Relaxed structures: P42/mnm CrO2(100) on Pm-3m ScPt3(100)

4 cells of CrO2(100) on 3 of ScPt3(100), with [001] along [011]; the film is strained by −3.6% and −4.3% in the plane and +4.4% along its normal. The learned potential PET-MAD placed the film on the substrate, for up to three pairs of terminations. DFT then relaxed up to 6 Å on each side of the interface, with the rest of the substrate held and the rest of the film rigid, and the same atoms of each slab alone.

The interface (24 Cr, 48 O, 27 Pt and 9 Sc atoms), relaxed in r2SCAN+rVV10:
108
Lattice="3.9734 3.9734 0 -7.9469 3.9734 0 0 0 38.4" pbc="T T F"
Pt 0 1.985 6.731
Pt -5.961 3.972 6.731
Pt -1.988 3.972 6.731
Pt 1.986 3.972 6.731
Pt -3.974 5.959 6.731
Pt 0 5.959 6.731
Pt -1.987 1.986 8.646
Pt 1.986 1.986 8.646
Sc -7.945 3.973 8.585
Sc -3.971 3.973 8.585
Sc 0.002 3.973 8.585
Pt -1.987 5.96 8.646
Pt 0 1.986 10.61
Pt -5.961 3.973 10.61
Pt -1.987 3.973 10.61
Pt 1.986 3.972 10.61
Pt -3.974 5.959 10.61
Pt 0 5.959 10.61
Sc -0.006 0.008 12.591
Pt -1.983 1.982 12.572
Pt 1.982 1.992 12.582
Sc -3.964 3.961 12.584
Sc 0.003 3.97 12.569
Pt -1.985 5.957 12.572
Pt -5.95 3.969 14.519
Pt -3.97 5.95 14.517
Pt -0.013 2.02 14.596
Pt -1.962 3.956 14.559
Pt 1.962 3.988 14.595
Pt 0.016 5.924 14.562
Sc -3.989 3.988 16.518
Pt -5.856 5.857 16.517
Pt -2.033 6.003 16.457
Sc -3.954 7.93 16.453
Pt -1.998 1.997 16.587
Sc 0.14 3.833 16.808
O -1.043 5.011 18.043
O -3.189 3.191 18.134
O -0.592 0.593 18.221
O 1.225 2.753 18.248
Cr 0.974 1.03 19.321
Cr 2.946 3.002 19.322
Cr -1.872 3.857 19.431
Cr 0.119 5.845 19.429
O -5.221 5.222 19.888
O -3.235 7.211 19.912
O -2.213 2.215 20.146
O -0.235 4.209 20.181
O -4.76 2.778 20.657
O -2.778 4.76 20.657
O 0.238 1.748 20.787
O 2.226 3.736 20.787
Cr -4.42 4.42 21.558
Cr -2.435 6.41 21.555
Cr -1.386 1.387 21.689
Cr 0.589 3.385 21.682
O -6.063 4.078 22.369
O -4.078 6.064 22.369
O -1.064 3.047 22.466
O 0.927 5.037 22.466
O -3.563 3.564 23.006
O -1.576 5.55 23.007
O -0.56 0.56 23.073
O 1.426 2.547 23.068
Cr -1.941 3.928 23.895
Cr -6.883 4.898 23.917
Cr 0.045 5.914 23.895
Cr -4.898 6.882 23.917
O -2.309 2.308 24.792
O -0.322 4.295 24.792
O -5.289 5.288 24.792
O -3.302 7.275 24.792
O 0.175 1.811 25.276
O -4.792 2.805 25.276
O 2.162 3.798 25.276
O -2.805 4.791 25.276
Cr -1.407 1.406 26.183
Cr 0.58 3.393 26.183
Cr -4.387 4.386 26.183
Cr -2.4 6.373 26.183
O -1.002 2.988 27.091
O -5.968 3.981 27.091
O 0.985 4.974 27.091
O -3.982 5.968 27.091
O -0.505 0.504 27.575
O 1.482 2.491 27.575
O -3.485 3.484 27.575
O -1.498 5.471 27.575
Cr -1.903 3.889 28.483
Cr -6.87 4.883 28.483
Cr 0.083 5.876 28.483
Cr -4.883 6.87 28.483
O -2.309 2.308 29.39
O -0.322 4.295 29.39
O -5.289 5.288 29.39
O -3.302 7.275 29.39
O 0.175 1.811 29.874
O -4.792 2.805 29.874
O 2.162 3.798 29.874
O -2.805 4.791 29.874
Cr -1.407 1.406 30.782
Cr 0.58 3.393 30.782
Cr -4.387 4.386 30.782
Cr -2.4 6.373 30.782
O -1.002 2.988 31.69
O -5.968 3.981 31.69
O 0.985 4.974 31.69
O -3.982 5.968 31.69

The strained slab of P42/mnm CrO2(100) alone (24 Cr and 48 O atoms), relaxed in r2SCAN+rVV10:
72
Lattice="3.9734 3.9734 0 -7.9469 3.9734 0 0 0 26.88" pbc="T T F"
O -0.341 0.34 6.817
O 1.644 2.325 6.817
O -3.322 3.319 6.817
O -1.335 5.306 6.817
Cr -1.924 3.908 7.776
Cr -6.892 4.903 7.774
Cr 0.061 5.896 7.774
Cr -4.904 6.888 7.776
O -2.116 2.114 8.425
O -0.129 4.102 8.425
O -5.096 5.094 8.425
O -3.109 7.081 8.425
O 0.316 1.668 9.179
O -4.65 2.661 9.178
O 2.303 3.654 9.18
O -2.664 4.648 9.18
Cr -1.381 1.377 10.021
Cr 0.607 3.365 10.021
Cr -4.36 4.358 10.021
Cr -2.374 6.345 10.021
O -1.045 3.029 10.806
O -6.012 4.023 10.806
O 0.941 5.016 10.806
O -4.025 6.01 10.806
O -0.541 0.539 11.462
O 1.446 2.526 11.462
O -3.521 3.519 11.462
O -1.535 5.505 11.462
Cr -1.891 3.876 12.312
Cr -6.858 4.87 12.312
Cr 0.096 5.863 12.311
Cr -4.871 6.856 12.312
O -2.269 2.268 13.198
O -0.283 4.254 13.198
O -5.249 5.247 13.198
O -3.263 7.234 13.198
O 0.214 1.771 13.682
O -4.753 2.764 13.682
O 2.201 3.757 13.682
O -2.766 4.751 13.682
Cr -1.367 1.366 14.59
Cr 0.619 3.352 14.59
Cr -4.348 4.346 14.59
Cr -2.361 6.332 14.59
O -0.962 2.947 15.497
O -5.929 3.941 15.497
O 1.024 4.934 15.497
O -3.942 5.927 15.497
O -0.466 0.464 15.981
O 1.521 2.45 15.981
O -3.446 3.444 15.981
O -1.459 5.431 15.981
Cr -1.864 3.849 16.889
Cr -6.831 4.842 16.889
Cr 0.123 5.836 16.889
Cr -4.844 6.829 16.889
O -2.269 2.268 17.797
O -0.283 4.254 17.797
O -5.249 5.247 17.797
O -3.263 7.234 17.797
O 0.214 1.771 18.281
O -4.753 2.764 18.281
O 2.201 3.757 18.281
O -2.766 4.751 18.281
Cr -1.367 1.366 19.188
Cr 0.619 3.352 19.188
Cr -4.348 4.346 19.188
Cr -2.361 6.332 19.188
O -0.962 2.947 20.096
O -5.929 3.941 20.096
O 1.024 4.934 20.096
O -3.942 5.927 20.096

The interface (24 Cr, 48 O, 27 Pt and 9 Sc atoms), relaxed in r2SCAN+rVV10:
108
Lattice="3.9734 3.9734 0 -7.9469 3.9734 0 0 0 38.4" pbc="T T F"
Pt -1.989 1.986 6.734
Pt 1.984 1.986 6.734
Sc -3.973 3.972 6.658
Sc 0 3.972 6.658
Pt -1.989 5.959 6.734
Sc -3.973 7.946 6.658
Pt -3.973 1.986 8.679
Pt 0.001 1.986 8.679
Pt -5.961 3.974 8.679
Pt -1.987 3.974 8.679
Pt 1.986 3.974 8.679
Pt -3.973 5.96 8.679
Pt -1.987 1.988 10.676
Pt 1.987 1.988 10.676
Sc -3.975 3.972 10.675
Sc -0.002 3.972 10.675
Sc 3.971 3.972 10.675
Pt -1.987 5.961 10.676
Pt 0.007 1.981 12.642
Pt -5.965 3.978 12.65
Pt -1.982 3.968 12.648
Pt 1.991 3.966 12.643
Pt -3.979 5.964 12.648
Pt 0.004 5.954 12.649
Pt -1.979 1.974 14.604
Sc 0.028 3.942 14.647
Sc -3.985 3.985 14.615
Pt -5.956 5.954 14.646
Pt -1.986 5.957 14.595
Sc -0.007 0.007 14.656
Pt -1.986 4.014 16.5
Pt -0.033 5.958 16.5
Pt -0.056 1.98 16.601
Pt -5.962 3.885 16.578
Pt 1.993 4.024 16.596
Pt -3.883 5.965 16.581
O -6.843 4.902 18.232
O -4.907 6.829 18.231
O -1.945 3.896 18.504
O 0.051 5.903 18.51
Cr -0.39 4.345 19.443
Cr -5.364 5.349 19.383
Cr -3.362 7.322 19.353
Cr -2.375 2.355 19.478
O -5.612 3.617 20.023
O -3.632 5.596 20.023
O -0.606 2.588 20.056
O 1.369 4.562 20.053
O -0.172 0.156 20.774
O 1.817 2.141 20.777
O -3.159 3.141 20.832
O -1.173 5.129 20.818
Cr 0.155 1.808 21.648
Cr -4.842 2.833 21.649
Cr 2.149 3.8 21.648
Cr -2.849 4.824 21.65
O -1.502 1.484 22.434
O 0.487 3.47 22.442
O -4.501 4.484 22.437
O -2.516 6.472 22.44
O 0.979 0.986 23.088
O 2.97 2.977 23.088
O -2.007 3.977 23.083
O -0.021 5.963 23.083
Cr -2.359 2.341 23.93
Cr -0.372 4.328 23.93
Cr -5.34 5.322 23.941
Cr -3.351 7.307 23.944
O -0.749 2.718 24.823
O -5.716 3.712 24.823
O 1.238 4.705 24.823
O -3.729 5.698 24.823
O -0.252 0.235 25.307
O 1.734 2.222 25.307
O -3.232 3.215 25.307
O -1.246 5.202 25.307
Cr 0.153 1.816 26.214
Cr -4.814 2.81 26.214
Cr 2.14 3.803 26.214
Cr -2.827 4.796 26.214
O -1.429 1.411 27.122
O 0.558 3.398 27.122
O -4.409 4.391 27.122
O -2.422 6.378 27.122
O -1.925 3.895 27.606
O -6.892 4.888 27.606
O 0.061 5.881 27.606
O -4.905 6.875 27.606
Cr -2.331 2.313 28.514
Cr -0.344 4.3 28.514
Cr -5.311 5.293 28.514
Cr -3.324 7.28 28.514
O -0.749 2.718 29.421
O -5.716 3.712 29.421
O 1.238 4.705 29.421
O -3.729 5.698 29.421
O -0.252 0.235 29.905
O 1.734 2.222 29.905
O -3.232 3.215 29.905
O -1.246 5.202 29.905
Cr 0.153 1.816 30.813
Cr -4.814 2.81 30.813
Cr 2.14 3.803 30.813
Cr -2.827 4.796 30.813
O -1.429 1.411 31.721
O 0.558 3.398 31.721
O -4.409 4.391 31.721
O -2.422 6.378 31.721
